Relaxed structures from a DFT study of S substituting for Rh at the Σ3 (111)[1-10] symmetric tilt grain boundary in CsCl-type RhAl

They can include metastable forms and reference structures, such as a clean host or a free molecule. Learned potentials proposed many of the starting structures, and made any amorphous part.

A periodic cell (Al56Rh55S), relaxed in r2SCAN with the first 20 atoms held:
112
Lattice="8.4246 0 0 4.2123 7.2959 0 0 0 24.8671" pbc="T T T"
Rh 2.106 1.216 0
Rh 6.318 1.216 0
Rh 4.212 4.864 0
Rh 8.425 4.864 0
Al 0 0 1.223
Al 4.212 0 1.223
Al 2.106 3.648 1.223
Al 6.318 3.648 1.223
Rh 4.212 2.432 1.934
Rh 8.425 2.432 1.934
Rh 6.318 6.08 1.934
Rh 10.531 6.08 1.934
Rh 4.212 2.432 22.933
Rh 8.425 2.432 22.933
Rh 6.318 6.08 22.933
Rh 10.531 6.08 22.933
Al 0 0 23.644
Al 4.212 0 23.644
Al 2.106 3.648 23.644
Al 6.318 3.648 23.644
Al 2.106 1.216 2.714
Al 6.318 1.217 2.704
Al 4.214 4.863 2.705
Al 8.423 4.863 2.704
Rh 4.212 -0.001 3.671
Rh 2.106 3.647 3.672
Rh 6.319 3.647 3.67
Rh 4.213 7.295 3.672
Al 4.21 2.429 4.473
Al 8.426 2.429 4.473
Al 6.318 6.08 4.473
Al 10.531 6.078 4.463
Rh 6.318 1.223 5.343
Rh 4.22 4.857 5.343
Rh 8.417 4.857 5.343
Rh 2.106 1.214 5.36
Al 2.106 3.644 6.203
Al 6.318 3.645 6.21
Al 4.213 7.293 6.203
Al 8.423 7.293 6.203
Rh 10.531 6.077 7.019
Rh 4.207 2.425 7.063
Rh 8.43 2.425 7.063
Rh 6.319 6.083 7.062
Al 6.319 1.206 7.928
Al 4.207 4.862 7.928
Al 8.429 4.862 7.927
Al 2.106 1.212 8.04
Rh 6.318 3.644 8.742
Rh 10.531 3.653 8.734
Rh 8.433 7.287 8.734
Rh 12.628 7.287 8.734
Al 10.531 6.075 9.649
Al 4.194 2.416 9.671
Al 8.443 2.416 9.671
Al 6.319 6.095 9.669
Rh 6.319 1.218 10.478
Rh 4.217 4.856 10.478
Rh 8.421 4.856 10.478
Al 6.319 3.645 11.213
Al 10.531 3.673 11.157
Al 8.454 7.276 11.157
Al 12.608 7.275 11.157
S 2.109 1.198 11.873
Rh 10.532 6.075 12.418
Rh 4.299 2.48 12.488
Rh 8.34 2.481 12.491
Rh 6.319 5.976 12.492
Al 6.318 3.642 13.67
Al 10.53 3.722 13.66
Al 8.495 7.249 13.66
Al 12.566 7.249 13.66
Rh 2.105 1.21 14.235
Rh 6.318 1.206 14.406
Rh 4.207 4.86 14.407
Rh 8.429 4.861 14.408
Al 4.208 2.424 15.173
Al 8.428 2.424 15.174
Al 6.318 6.078 15.175
Al 10.53 6.074 15.195
Rh 0.012 0.003 16.12
Rh 4.2 0.002 16.12
Rh 2.106 3.628 16.12
Rh 6.318 3.643 16.131
Al 2.106 1.211 16.933
Al 6.318 1.212 16.936
Al 4.212 4.859 16.937
Al 8.424 4.859 16.937
Rh 4.209 2.426 17.806
Rh 8.427 2.426 17.806
Rh 6.318 6.079 17.807
Rh 10.531 6.076 17.812
Al 2.106 3.644 18.661
Al 6.318 3.645 18.662
Al 4.213 7.293 18.661
Al 8.424 7.293 18.661
Rh 2.106 1.214 19.521
Rh 6.318 1.216 19.52
Rh 4.214 4.861 19.519
Rh 8.423 4.861 19.519
Al 4.212 2.43 20.397
Al 8.425 2.43 20.397
Al 6.318 6.079 20.397
Al 10.53 6.078 20.398
Rh 2.106 3.647 21.195
Rh 6.318 3.647 21.196
Rh 4.212 7.295 21.195
Rh 8.425 7.294 21.195
Al 2.106 1.216 22.164
Al 6.318 1.216 22.164
Al 4.212 4.863 22.163
Al 8.425 4.864 22.163

A periodic cell (Al56Rh55S), relaxed in r2SCAN with the first 20 atoms held:
112
Lattice="8.4246 0 0 4.2123 7.2959 0 0 0 24.8671" pbc="T T T"
Rh 2.106 1.216 0
Rh 6.318 1.216 0
Rh 4.212 4.864 0
Rh 8.425 4.864 0
Al 0 0 1.223
Al 4.212 0 1.223
Al 2.106 3.648 1.223
Al 6.318 3.648 1.223
Rh 4.212 2.432 1.934
Rh 8.425 2.432 1.934
Rh 6.318 6.08 1.934
Rh 10.531 6.08 1.934
Rh 4.212 2.432 22.933
Rh 8.425 2.432 22.933
Rh 6.318 6.08 22.933
Rh 10.531 6.08 22.933
Al 0 0 23.644
Al 4.212 0 23.644
Al 2.106 3.648 23.644
Al 6.318 3.648 23.644
Al 2.106 1.216 2.698
Al 6.318 1.216 2.699
Al 4.212 4.863 2.698
Al 8.424 4.864 2.698
Rh 4.212 0 3.666
Rh 2.105 3.647 3.665
Rh 6.317 3.647 3.666
Rh 4.212 7.295 3.666
Al 4.213 2.43 4.458
Al 8.424 2.431 4.463
Al 6.318 6.079 4.46
Al 10.53 6.078 4.462
Rh 2.106 1.215 5.335
Rh 6.319 1.213 5.337
Rh 4.211 4.861 5.335
Rh 8.421 4.864 5.332
Al 2.105 3.645 6.189
Al 6.32 3.645 6.194
Al 8.426 7.291 6.193
Al 12.634 7.294 6.191
Rh 4.215 2.426 7.035
Rh 8.426 2.436 7.041
Rh 6.318 6.076 7.041
Rh 10.524 6.07 7.04
Al 2.102 1.204 7.907
Al 6.318 1.212 7.92
Al 4.216 4.866 7.907
Al 8.429 4.856 7.91
Rh 8.399 0.009 8.707
Rh 2.112 3.639 8.716
Rh 6.325 3.631 8.729
Rh 8.438 7.291 8.729
Al 4.219 2.423 9.636
Al 6.314 6.077 9.648
Al 8.446 2.408 9.681
Al 10.557 6.064 9.681
Rh 2.127 1.201 10.406
Rh 4.231 4.844 10.405
Rh 8.449 4.844 10.435
Rh 6.402 1.162 10.518
Al 2.112 3.639 11.178
Al 6.38 3.712 11.172
Al 4.3 7.239 11.192
Al 8.395 7.202 11.171
S 5.199 1.863 12.434
Rh 8.542 2.436 12.436
Rh 6.385 6.039 12.435
Rh 10.588 5.973 12.434
Al 2.116 3.638 13.688
Al 6.383 3.711 13.695
Al 4.303 7.237 13.675
Al 8.398 7.2 13.696
Rh 6.404 1.161 14.348
Rh 8.453 4.843 14.432
Rh 2.13 1.201 14.46
Rh 4.233 4.843 14.462
Al 4.223 2.421 15.231
Al 8.448 2.407 15.186
Al 6.316 6.076 15.22
Al 10.56 6.063 15.186
Rh 6.328 3.631 16.138
Rh 8.441 7.29 16.138
Rh 8.402 0.009 16.16
Rh 2.116 3.638 16.151
Al 6.321 1.211 16.947
Al 2.105 1.203 16.959
Al 4.219 4.865 16.96
Al 8.432 4.855 16.957
Rh 4.218 2.425 17.832
Rh 8.429 2.435 17.826
Rh 6.321 6.075 17.826
Rh 10.527 6.069 17.826
Al 2.107 3.644 18.678
Al 6.323 3.644 18.674
Al 4.213 7.293 18.676
Al 8.428 7.29 18.674
Rh 2.108 1.214 19.532
Rh 6.321 1.212 19.53
Rh 4.213 4.86 19.532
Rh 8.424 4.863 19.535
Al 4.215 2.429 20.409
Al 8.426 2.43 20.404
Al 6.319 6.078 20.407
Al 10.531 6.078 20.405
Rh 2.106 3.647 21.202
Rh 6.319 3.646 21.201
Rh 4.213 7.294 21.201
Rh 8.425 7.295 21.201
Al 2.107 1.216 22.169
Al 6.319 1.215 22.168
Al 4.213 4.863 22.169
Al 8.425 4.864 22.169

A slab (Al56Rh55S), relaxed in r2SCAN with the first 20 atoms held:
112
Lattice="8.4246 0 0 4.2123 7.2959 0 0 0 36.31" pbc="T T F"
Rh 4.208 2.438 16.63
Rh 8.42 2.438 16.63
Rh 6.314 6.086 16.63
Rh 10.526 6.086 16.63
Al 4.208 0.006 17.323
Al 8.421 0.006 17.323
Al 6.314 3.654 17.323
Al 10.527 3.654 17.323
Rh 2.102 1.222 18.542
Rh 6.314 1.222 18.542
Rh 4.208 4.87 18.542
Rh 8.42 4.87 18.542
Al 4.208 0.006 19.759
Al 8.421 0.006 19.759
Al 6.314 3.654 19.759
Al 10.527 3.654 19.759
Rh 4.208 2.438 20.448
Rh 8.42 2.438 20.448
Rh 6.314 6.086 20.448
Rh 10.526 6.086 20.448
Rh 4.208 2.437 6.5
Rh 8.42 2.437 6.5
Rh 6.314 6.085 6.5
Rh 10.526 6.085 6.5
Al 4.208 0.006 7.134
Al 8.42 0.006 7.134
Al 6.314 3.654 7.134
Al 10.526 3.654 7.134
Rh 2.102 1.222 8.091
Rh 6.314 1.222 8.091
Rh 4.208 4.87 8.091
Rh 8.42 4.87 8.091
Al 4.208 2.438 8.887
Al 8.42 2.438 8.887
Al 6.314 6.086 8.887
Al 10.526 6.086 8.887
Rh 4.208 0.006 9.799
Rh 8.42 0.006 9.799
Rh 6.314 3.654 9.799
Rh 10.526 3.654 9.799
Al 2.102 1.221 10.591
Al 6.314 1.221 10.591
Al 4.208 4.869 10.591
Al 8.42 4.869 10.591
Rh 4.208 2.438 11.499
Rh 8.42 2.438 11.499
Rh 6.314 6.086 11.499
Rh 10.526 6.086 11.499
Al 4.208 0.005 12.319
Al 8.42 0.005 12.319
Al 6.314 3.653 12.319
Al 10.526 3.653 12.319
Rh 2.102 1.222 13.198
Rh 6.314 1.222 13.198
Rh 4.208 4.87 13.198
Rh 8.42 4.87 13.198
Al 4.208 2.437 14.073
Al 8.42 2.437 14.073
Al 6.314 6.085 14.073
Al 10.526 6.085 14.073
Rh 4.208 0.005 14.877
Rh 8.42 0.005 14.877
Rh 6.314 3.653 14.877
Rh 10.526 3.653 14.877
Al 2.102 1.222 15.833
Al 6.314 1.221 15.833
Al 4.208 4.87 15.833
Al 8.42 4.87 15.833
Al 6.314 1.222 21.245
Al 4.208 4.87 21.245
Al 8.42 4.869 21.245
Al 2.102 1.222 21.254
Rh 4.21 0.004 22.204
Rh 8.418 0.004 22.204
Rh 6.314 3.653 22.198
Rh 10.526 3.656 22.204
Al 4.205 2.435 23.008
Al 8.423 2.435 23.008
Al 6.314 6.089 23.008
Al 10.526 6.085 23.012
Rh 2.102 1.221 23.885
Rh 6.314 1.228 23.88
Rh 4.214 4.865 23.879
Rh 8.414 4.865 23.879
Al 6.314 3.654 24.738
Al 4.205 0.006 24.757
Al 8.424 0.006 24.757
Al 10.526 3.649 24.758
Rh 4.196 2.429 25.59
Rh 8.432 2.429 25.59
Rh 6.314 6.098 25.589
Rh 10.526 6.084 25.573
Al 6.314 1.206 26.471
Al 4.195 4.875 26.471
Al 8.434 4.875 26.471
Al 2.102 1.221 26.59
Rh 6.314 3.653 27.221
Rh 4.204 0.006 27.284
Rh 8.424 0.006 27.284
Rh 10.527 3.648 27.285
Al 4.227 2.447 28.204
Al 8.401 2.447 28.204
Al 6.314 6.06 28.204
Al 10.527 6.086 28.34
Rh 6.314 1.223 28.968
Rh 4.209 4.867 28.971
Rh 8.419 4.867 28.971
Al 0.072 0.046 29.82
Al 4.132 0.046 29.82
Al 2.102 3.563 29.822
Al 6.314 3.648 29.78
S 2.102 1.218 30.63

A slab (Al56Rh55S), relaxed in r2SCAN with the first 20 atoms held:
112
Lattice="8.4246 0 0 4.2123 7.2959 0 0 0 36.31" pbc="T T F"
Rh 4.208 2.438 16.63
Rh 8.42 2.438 16.63
Rh 6.314 6.086 16.63
Rh 10.526 6.086 16.63
Al 4.208 0.006 17.323
Al 8.421 0.006 17.323
Al 6.314 3.654 17.323
Al 10.527 3.654 17.323
Rh 2.102 1.222 18.542
Rh 6.314 1.222 18.542
Rh 4.208 4.87 18.542
Rh 8.42 4.87 18.542
Al 4.208 0.006 19.759
Al 8.421 0.006 19.759
Al 6.314 3.654 19.759
Al 10.527 3.654 19.759
Rh 4.208 2.438 20.448
Rh 8.42 2.438 20.448
Rh 6.314 6.086 20.448
Rh 10.526 6.086 20.448
S 4.208 4.923 5.785
Rh 8.421 2.422 6.513
Rh 4.209 2.586 6.504
Rh 6.244 6.02 6.505
Rh 10.597 6.02 6.505
Al 4.208 0.029 7.043
Al 6.335 3.647 7.203
Al 10.507 3.647 7.203
Al 4.208 7.285 7.18
Rh 2.138 1.2 8.093
Rh 6.279 1.2 8.093
Rh 8.421 4.922 8.099
Al 8.421 2.44 8.887
Al 4.208 2.496 8.878
Al 6.261 6.056 8.882
Al 10.58 6.056 8.882
Rh 4.208 0.008 9.799
Rh 8.42 0.019 9.807
Rh 6.326 3.645 9.815
Rh 10.515 3.646 9.814
Al 4.208 4.869 10.523
Al 2.108 1.217 10.597
Al 6.309 1.217 10.597
Al 8.421 4.876 10.598
Rh 8.421 2.436 11.538
Rh 4.208 2.451 11.487
Rh 6.303 6.079 11.487
Rh 10.538 6.079 11.487
Al 4.208 0.005 12.306
Al 8.42 0.006 12.325
Al 6.315 3.652 12.329
Al 10.525 3.652 12.329
Rh 2.112 1.215 13.202
Rh 6.304 1.215 13.202
Rh 4.208 4.87 13.195
Rh 8.42 4.882 13.202
Al 4.208 2.438 14.068
Al 8.42 2.437 14.078
Al 6.313 6.084 14.069
Al 10.527 6.084 14.069
Rh 4.208 0.005 14.88
Rh 8.42 0.006 14.878
Rh 6.315 3.652 14.879
Rh 10.526 3.652 14.879
Al 2.103 1.221 15.833
Al 6.313 1.221 15.833
Al 4.208 4.87 15.827
Al 8.42 4.871 15.834
Al 2.102 1.222 21.247
Al 6.314 1.222 21.247
Al 4.208 4.87 21.247
Al 8.42 4.87 21.247
Rh 4.208 0.005 22.202
Rh 8.42 0.006 22.202
Rh 6.314 3.653 22.202
Rh 10.526 3.653 22.202
Al 4.208 2.438 23.013
Al 8.42 2.438 23.013
Al 6.314 6.085 23.013
Al 10.526 6.085 23.013
Rh 2.102 1.222 23.878
Rh 6.314 1.222 23.878
Rh 4.208 4.87 23.878
Rh 8.42 4.869 23.878
Al 4.208 0.006 24.754
Al 8.42 0.006 24.754
Al 6.314 3.654 24.753
Al 10.526 3.654 24.753
Rh 4.208 2.438 25.588
Rh 8.42 2.438 25.588
Rh 6.314 6.086 25.588
Rh 10.526 6.086 25.588
Al 2.102 1.222 26.476
Al 6.314 1.222 26.476
Al 4.208 4.87 26.476
Al 8.42 4.87 26.476
Rh 4.208 0.007 27.26
Rh 8.42 0.007 27.26
Rh 6.314 3.655 27.26
Rh 10.526 3.655 27.26
Al 4.208 2.439 28.317
Al 8.42 2.439 28.317
Al 6.314 6.087 28.317
Al 10.526 6.087 28.317
Rh 2.102 1.223 28.96
Rh 6.314 1.223 28.96
Rh 4.208 4.871 28.96
Rh 8.42 4.871 28.96
Al 4.208 0.006 29.818
Al 8.42 0.006 29.818
Al 6.314 3.654 29.818
Al 10.526 3.654 29.818

A slab (Al56Rh55S), relaxed in r2SCAN with the first 20 atoms held:
112
Lattice="8.4246 0 0 4.2123 7.2959 0 0 0 36.31" pbc="T T F"
Rh 4.208 2.438 16.63
Rh 8.42 2.438 16.63
Rh 6.314 6.086 16.63
Rh 10.526 6.086 16.63
Al 4.208 0.006 17.323
Al 8.421 0.006 17.323
Al 6.314 3.654 17.323
Al 10.527 3.654 17.323
Rh 2.102 1.222 18.542
Rh 6.314 1.222 18.542
Rh 4.208 4.87 18.542
Rh 8.42 4.87 18.542
Al 4.208 0.006 19.759
Al 8.421 0.006 19.759
Al 6.314 3.654 19.759
Al 10.527 3.654 19.759
Rh 4.208 2.438 20.448
Rh 8.42 2.438 20.448
Rh 6.314 6.086 20.448
Rh 10.526 6.086 20.448
S 4.204 1.79 6.409
Rh 8.421 2.468 6.506
Rh 6.217 5.978 6.512
Rh 10.624 5.978 6.512
Al 8.421 0.033 7.084
Al 8.42 6.956 7.122
Al 6.325 3.648 7.19
Al 10.517 3.648 7.19
Rh 2.189 1.197 8.021
Rh 6.227 1.198 8.019
Rh 8.421 4.79 8.136
Rh 4.208 4.852 8.138
Al 8.42 2.386 8.885
Al 4.208 2.459 8.891
Al 6.321 6.062 8.899
Al 10.52 6.063 8.898
Rh 8.42 0.039 9.761
Rh 2.112 3.63 9.805
Rh 6.305 3.63 9.804
Rh 8.42 7.288 9.784
Al 2.107 1.217 10.58
Al 6.309 1.217 10.579
Al 4.208 4.867 10.611
Al 8.42 4.856 10.616
Rh 4.208 2.425 11.503
Rh 8.42 2.439 11.501
Rh 6.305 6.088 11.489
Rh 10.535 6.088 11.489
Al 4.208 0.002 12.319
Al 8.42 0.01 12.314
Al 6.313 3.649 12.326
Al 10.527 3.649 12.326
Rh 2.101 1.219 13.195
Rh 6.315 1.219 13.195
Rh 4.208 4.869 13.197
Rh 8.42 4.876 13.201
Al 4.208 2.435 14.076
Al 8.42 2.436 14.075
Al 6.312 6.087 14.076
Al 10.528 6.087 14.076
Rh 4.208 0.006 14.876
Rh 8.42 0.005 14.875
Rh 6.314 3.654 14.876
Rh 10.526 3.654 14.876
Al 2.101 1.222 15.834
Al 6.314 1.222 15.834
Al 4.208 4.87 15.837
Al 8.42 4.87 15.839
Al 2.102 1.222 21.248
Al 6.314 1.222 21.248
Al 4.208 4.87 21.248
Al 8.42 4.87 21.248
Rh 4.208 0.005 22.202
Rh 8.42 0.005 22.202
Rh 6.314 3.653 22.202
Rh 10.526 3.653 22.202
Al 4.208 2.437 23.013
Al 8.42 2.437 23.013
Al 6.314 6.085 23.013
Al 10.526 6.085 23.013
Rh 2.101 1.221 23.878
Rh 6.314 1.221 23.878
Rh 4.208 4.869 23.878
Rh 8.42 4.869 23.878
Al 4.208 0.005 24.753
Al 8.42 0.005 24.753
Al 6.314 3.653 24.753
Al 10.526 3.653 24.753
Rh 4.208 2.437 25.588
Rh 8.42 2.437 25.588
Rh 6.314 6.085 25.588
Rh 10.526 6.085 25.588
Al 2.101 1.221 26.475
Al 6.314 1.221 26.475
Al 4.208 4.869 26.475
Al 8.42 4.869 26.475
Rh 4.208 0.005 27.26
Rh 8.42 0.005 27.26
Rh 6.314 3.654 27.26
Rh 10.526 3.654 27.26
Al 4.208 2.437 28.317
Al 8.42 2.437 28.317
Al 6.314 6.085 28.317
Al 10.526 6.085 28.317
Rh 2.101 1.222 28.96
Rh 6.314 1.222 28.96
Rh 4.208 4.87 28.96
Rh 8.42 4.87 28.96
Al 4.207 0.005 29.818
Al 8.42 0.005 29.818
Al 6.314 3.653 29.818
Al 10.526 3.653 29.818

A slab (Al56Rh55S), relaxed in r2SCAN with the first 20 atoms held:
112
Lattice="8.4246 0 0 4.2123 7.2959 0 0 0 36.31" pbc="T T F"
Rh 4.208 2.438 16.63
Rh 8.42 2.438 16.63
Rh 6.314 6.086 16.63
Rh 10.526 6.086 16.63
Al 4.208 0.006 17.323
Al 8.421 0.006 17.323
Al 6.314 3.654 17.323
Al 10.527 3.654 17.323
Rh 2.102 1.222 18.542
Rh 6.314 1.222 18.542
Rh 4.208 4.87 18.542
Rh 8.42 4.87 18.542
Al 4.208 0.006 19.759
Al 8.421 0.006 19.759
Al 6.314 3.654 19.759
Al 10.527 3.654 19.759
Rh 4.208 2.438 20.448
Rh 8.42 2.438 20.448
Rh 6.314 6.086 20.448
Rh 10.526 6.086 20.448
S 0.803 0.472 5.274
Rh 8.527 2.361 6.468
Rh 10.475 6.056 6.501
Rh 6.302 6.216 6.469
Al 6.382 3.692 7.141
Al 10.512 3.676 7.181
Al 8.433 7.278 7.179
Al 12.519 7.234 7.287
Rh 2.143 1.244 8.113
Rh 6.288 1.262 8.086
Rh 4.231 4.824 8.084
Rh 8.393 4.853 8.075
Al 4.211 2.438 8.776
Al 8.425 2.433 8.899
Al 6.313 6.09 8.899
Al 10.519 6.08 8.9
Rh 4.208 0.013 9.787
Rh 8.415 0.002 9.831
Rh 2.109 3.648 9.788
Rh 6.31 3.65 9.793
Al 2.105 1.222 10.601
Al 6.309 1.225 10.595
Al 4.21 4.862 10.594
Al 8.42 4.869 10.587
Rh 4.209 2.438 11.487
Rh 8.421 2.442 11.501
Rh 6.318 6.083 11.5
Rh 10.518 6.08 11.497
Al 4.208 0.006 12.319
Al 8.418 0.004 12.338
Al 6.312 3.652 12.319
Al 10.528 3.652 12.32
Rh 2.102 1.222 13.199
Rh 6.314 1.22 13.198
Rh 4.207 4.87 13.198
Rh 8.419 4.869 13.202
Al 4.208 2.437 14.068
Al 8.419 2.438 14.077
Al 6.314 6.084 14.077
Al 10.525 6.084 14.077
Rh 4.207 0.006 14.876
Rh 8.42 0.005 14.879
Rh 6.312 3.652 14.876
Rh 10.527 3.653 14.877
Al 2.102 1.222 15.837
Al 6.313 1.222 15.836
Al 4.208 4.869 15.836
Al 8.42 4.869 15.836
Al 2.102 1.222 21.247
Al 6.314 1.222 21.247
Al 4.208 4.87 21.247
Al 8.42 4.87 21.247
Rh 4.208 0.006 22.201
Rh 8.42 0.006 22.201
Rh 6.314 3.654 22.201
Rh 10.526 3.654 22.201
Al 4.208 2.438 23.013
Al 8.42 2.438 23.013
Al 6.314 6.086 23.013
Al 10.526 6.086 23.013
Rh 2.102 1.222 23.877
Rh 6.314 1.222 23.877
Rh 4.208 4.87 23.877
Rh 8.42 4.87 23.877
Al 4.208 0.006 24.753
Al 8.42 0.006 24.753
Al 6.314 3.654 24.753
Al 10.526 3.654 24.753
Rh 4.208 2.438 25.587
Rh 8.42 2.438 25.587
Rh 6.314 6.086 25.587
Rh 10.526 6.086 25.587
Al 2.102 1.222 26.475
Al 6.314 1.222 26.475
Al 4.208 4.87 26.475
Al 8.42 4.87 26.475
Rh 4.208 0.007 27.259
Rh 8.42 0.007 27.259
Rh 6.314 3.655 27.259
Rh 10.526 3.655 27.259
Al 4.208 2.439 28.316
Al 8.42 2.439 28.316
Al 6.314 6.087 28.316
Al 10.526 6.087 28.316
Rh 2.101 1.224 28.959
Rh 6.314 1.224 28.959
Rh 4.208 4.872 28.959
Rh 8.42 4.872 28.959
Al 4.208 0.007 29.817
Al 8.42 0.007 29.817
Al 6.314 3.655 29.817
Al 10.526 3.655 29.817
